Relaxed surfaces of PFeCo (F-43m)

Miller indices refer to the conventional cell with roughly a = 5.3 Å. A slab's termination, or an adsorbate's site, needn't be the most stable one. Unless it was free, the lattice is the bulk crystal's, which may come from another functional.

A (331) slab (18 Co, 18 Fe and 18 P atoms, net moment 71.2 μB), relaxed in r2SCAN with the first 20 atoms held:
54
Lattice="7.5376 0 0 1.8844 8.2139 0 0 0 25.1449" pbc="T T F"
Fe 3.769 3.458 10.738
Fe 7.538 3.458 10.738
Co 1.884 2.162 11.044
Co 5.653 2.162 11.044
P 3.769 0.865 11.35
P 7.538 0.865 11.35
Fe 1.884 6.485 11.961
Fe 5.653 6.485 11.961
Co 3.769 5.188 12.267
Co 7.538 5.188 12.267
P 1.884 3.891 12.572
P 5.653 3.891 12.572
Fe 1.884 1.297 13.184
Fe 5.653 1.297 13.184
Co 0 0 13.49
Co 3.769 0 13.49
P 3.769 6.917 13.795
P 7.538 6.917 13.795
Fe 3.769 4.323 14.407
Fe 7.538 4.323 14.407
Co 1.851 1.242 7.413
P 1.953 8.068 7.719
P 5.561 8.088 7.691
Fe 1.887 5.694 8.217
Fe 5.655 5.693 8.206
Co 7.524 4.32 8.629
Co 3.782 4.354 8.634
P 1.887 3.167 8.695
P 5.655 3.128 8.882
Fe 3.752 1.801 8.984
Fe 5.644 0.385 9.056
Co 7.561 1.761 9.089
Fe 1.9 0.328 9.527
Co 1.87 7.338 9.867
Co 5.674 7.335 9.855
P 3.768 6.033 10.131
P 7.543 6.05 10.1
Co 1.898 3.02 14.724
Co 5.639 3.025 14.729
P 3.771 1.725 14.932
P 7.535 1.735 15.011
Fe 1.876 7.246 15.607
Fe 5.662 7.354 15.684
Co 7.521 6.041 15.984
Co 3.786 6.072 15.95
P 1.869 4.786 16.22
P 5.665 4.797 16.215
Fe 3.772 3.598 16.719
Fe 1.74 2.286 16.935
Fe 5.8 2.285 16.941
Co 7.54 0.788 17.004
Co 3.77 1.041 17
P 3.806 7.993 17.203
P 7.502 7.995 17.224

A (331) slab (9 Co, 9 Fe and 9 P atoms, net moment 35.8 μB), relaxed in r2SCAN with the first 9 atoms held:
27
Lattice="3.7688 0 0 1.8844 8.2139 0 0 0 24.5335" pbc="T T F"
Fe 3.769 3.458 10.738
Co 1.884 2.162 11.044
P 3.769 0.865 11.35
Fe 1.884 6.485 11.961
Co 3.769 5.188 12.267
P 1.884 3.891 12.572
Fe 1.884 1.297 13.184
Co 0 0 13.49
P 3.769 6.917 13.795
Fe 3.769 2.604 7.138
Co 1.884 1.305 7.457
P 3.769 0.024 7.741
Fe 1.884 5.729 8.163
Co 3.769 4.352 8.634
P 1.884 3.104 8.839
Fe 1.884 0.425 9.524
Co 1.884 7.33 9.852
P 3.769 6.056 10.119
Fe 3.769 4.394 14.457
Co 1.884 3.047 14.667
P 3.769 1.779 14.947
Fe 1.884 7.337 15.673
Co 3.769 6.08 16.042
P 1.884 4.762 16.181
Fe 1.884 2.423 16.886
Co 3.769 0.99 16.971
P 3.769 8.095 17.228

A (111) slab (4 Co, 4 Fe and 4 P atoms, net moment 16 μB), relaxed in r2SCAN with the first 6 atoms held:
12
Lattice="3.7688 0 0 -1.8844 3.2639 0 0 0 24.9103" pbc="T T F"
Fe 1.884 1.088 10.147
Co 0 0 10.917
P 0 2.176 11.686
Fe 0 0 13.224
Co 0 2.176 13.994
P 1.884 1.088 14.763
Fe 0 2.176 7.107
Co 1.884 1.088 7.868
P 0 0 8.522
Fe 0 2.176 16.322
Co 1.884 1.088 17.051
P 0 0 17.625

A (210) slab (18 Co, 18 Fe and 18 P atoms, net moment 72.2 μB), relaxed in r2SCAN:
54
Lattice="5.3299 0 0 0 11.918 0 0 0 24.8662" pbc="T T F"
P 5.238 0.072 7.322
Co 4.03 10.202 7.7
Co 1.252 4.106 7.75
Fe 5.025 2.217 8.129
P 5.183 8.349 8.237
Fe 2.58 8.408 8.169
P 2.636 2.391 8.349
Fe 1.174 6.464 8.631
Co 1.333 0.618 8.87
Co 3.886 6.576 8.868
P 5.193 4.718 9.402
P 2.642 10.741 9.417
Fe 5.325 10.698 9.444
Fe 2.668 4.675 9.469
Co 1.301 8.893 10.028
Co 4.026 2.923 10.116
Fe 2.675 1.163 10.636
P 0.036 1.169 10.657
P 2.631 7.144 10.658
Fe 5.22 7.167 10.66
Co 1.296 5.385 11.205
Co 3.995 11.307 11.253
Fe 0.025 3.586 11.841
Fe 2.601 9.546 11.82
P 5.299 9.527 11.843
P 2.661 3.583 11.852
Co 1.356 1.788 12.433
Co 3.924 7.747 12.433
Fe 2.601 5.947 13.046
P 5.299 5.967 13.023
Fe 0.025 11.907 13.025
P 2.661 11.911 13.014
Co 3.995 4.186 13.614
Co 1.296 10.108 13.661
P 0.036 2.406 14.209
Fe 2.675 2.412 14.23
P 2.631 8.35 14.208
Fe 5.22 8.326 14.206
Co 4.026 0.652 14.751
Co 1.301 6.601 14.839
P 2.642 4.753 15.45
Fe 5.325 4.795 15.422
Fe 2.668 10.818 15.398
P 5.193 10.776 15.465
Co 1.333 2.957 15.996
Co 3.886 8.918 15.998
Fe 1.174 9.03 16.236
P 2.636 1.184 16.517
P 5.183 7.144 16.629
Fe 5.025 1.359 16.737
Fe 2.58 7.086 16.697
Co 1.252 11.387 17.116
Co 4.03 5.292 17.166
P 5.238 3.503 17.544

A (211) slab (20 Co, 20 Fe and 20 P atoms, net moment 77.6 μB), relaxed in r2SCAN with the first 18 atoms held:
60
Lattice="7.5376 0 0 3.7688 9.2317 0 0 0 25.0196" pbc="T T F"
Fe 3.769 1.539 11.422
Fe 7.538 1.539 11.422
P 3.769 6.154 11.422
P 7.538 6.154 11.422
Co 3.769 8.462 11.422
Co 7.538 8.462 11.422
P 1.884 0 12.51
P 5.653 0 12.51
Co 1.884 2.308 12.51
Co 5.653 2.308 12.51
Fe 1.884 4.616 12.51
Fe 5.653 4.616 12.51
P 3.769 3.077 13.598
P 7.538 3.077 13.598
Co 3.769 5.385 13.598
Co 7.538 5.385 13.598
Fe 3.769 7.693 13.598
Fe 7.538 7.693 13.598
P 3.769 3.063 7.21
Co 3.769 5.372 7.177
Fe 1.882 1.707 8.051
Fe 5.656 1.707 8.051
P 5.604 6.187 8.231
P 9.471 6.187 8.231
Co 5.623 8.495 8.224
Co 9.453 8.495 8.224
Fe 7.538 4.601 8.916
P 7.538 0.073 9.131
Fe 7.538 6.973 9.125
P 3.769 0.024 9.181
Fe 3.769 4.623 9.247
Co 3.769 2.29 9.317
Co 7.538 2.306 9.287
P 1.859 3.105 10.322
P 5.678 3.105 10.322
Fe 5.577 7.739 10.335
Fe 9.498 7.739 10.335
Co 5.693 5.387 10.352
Co 9.382 5.387 10.352
Fe 1.893 1.538 14.729
Fe 5.645 1.538 14.729
P 5.63 6.157 14.686
P 9.445 6.157 14.686
Co 5.654 8.454 14.678
Co 9.421 8.454 14.678
Fe 7.538 4.612 15.65
P 3.769 0.055 15.735
Co 3.769 2.329 15.836
Co 7.538 2.298 15.781
Fe 3.769 4.666 15.832
P 3.769 9.219 15.774
P 1.884 3.166 16.755
P 5.654 3.166 16.755
Co 5.737 5.429 16.771
Co 9.338 5.429 16.771
Fe 5.52 7.714 16.86
Fe 9.555 7.714 16.86
P 7.538 6.282 17.833
Co 7.538 8.488 17.769
Fe 7.538 3.94 17.894

A (100) slab (16 Co, 16 Fe and 16 P atoms, net moment 69.8 μB), relaxed in r2SCAN:
48
Lattice="7.5376 0 0 0 7.5376 0 0 0 24.7998" pbc="T T F"
Fe 1.416 1.865 8.333
Fe 6.144 1.865 8.333
P 3.78 3.746 8.296
P 0.011 3.753 8.296
Fe 2.375 5.634 8.333
Fe 5.185 5.634 8.333
P 0.011 7.514 8.296
P 3.78 7.522 8.296
Co 3.78 1.865 9.516
Co 0.011 5.634 9.516
Co 1.896 3.749 9.707
Co 5.664 3.749 9.707
Co 1.896 7.518 9.707
Co 5.664 7.518 9.707
Fe 0.011 0.109 11.039
Fe 0.011 3.621 11.039
Fe 3.78 3.878 11.039
Fe 3.78 7.39 11.039
P 1.861 1.865 11.056
P 5.699 1.865 11.056
P 1.93 5.634 11.056
P 5.63 5.634 11.056
Co 3.78 1.865 12.234
Co 0.011 5.634 12.234
Co 0.011 1.865 12.527
Co 3.78 5.634 12.527
P 3.78 0.015 13.704
Fe 2.024 1.865 13.722
Fe 5.536 1.865 13.722
P 3.78 3.715 13.704
P 0.011 3.784 13.704
Fe 1.767 5.634 13.722
Fe 5.793 5.634 13.722
P 0.011 7.483 13.704
Co 1.896 3.749 15.054
Co 5.664 3.749 15.054
Co 1.896 7.518 15.054
Co 5.664 7.518 15.054
Co 0.011 1.865 15.245
Co 3.78 5.634 15.245
Fe 3.78 0.46 16.428
Fe 3.78 3.27 16.428
Fe 0.011 4.229 16.428
Fe 0.011 7.039 16.428
P 1.892 1.865 16.465
P 5.668 1.865 16.465
P 1.899 5.634 16.465
P 5.661 5.634 16.465
